Relaxed structures from a DFT study of the gas-phase abstraction NbBr5 + SiH3 → NbBr4 + SiH3Br

They can include metastable forms and fragments. Learned potentials proposed many of the starting structures.

The products' complex (5 Br, 3 H, 1 Nb and 1 Si atoms, doublet), relaxed in ωB97X-D3(BJ):
10
pbc="F F F"
Nb 0.986 1.22 0.943
Br 1.594 3.146 -0.395
Br 1.957 -0.913 0.279
Br -1.056 0.923 2.206
Br 2.458 1.667 2.81
Br -0.726 0.786 -1.321
Si -1.217 -1.408 -1.144
H -2.551 -1.529 -1.768
H -0.199 -2.155 -1.903
H -1.247 -1.737 0.292
